Relaxed crystal structures

YFeCo4 (P6/mmm), relaxed in r2SCAN:
{"group": "P6/mmm", "cell": {"a": 5.014, "c": 7.716}, "sites": [["Y", "1a", 0, 0, 0], ["Y", "1b", 0, 0, 0.5], ["Fe", "2c", "1/3", "2/3", 0], ["Co", "2d", "1/3", "2/3", 0.5], ["Co", "6i", 0.5, 0, 0.2525]]}
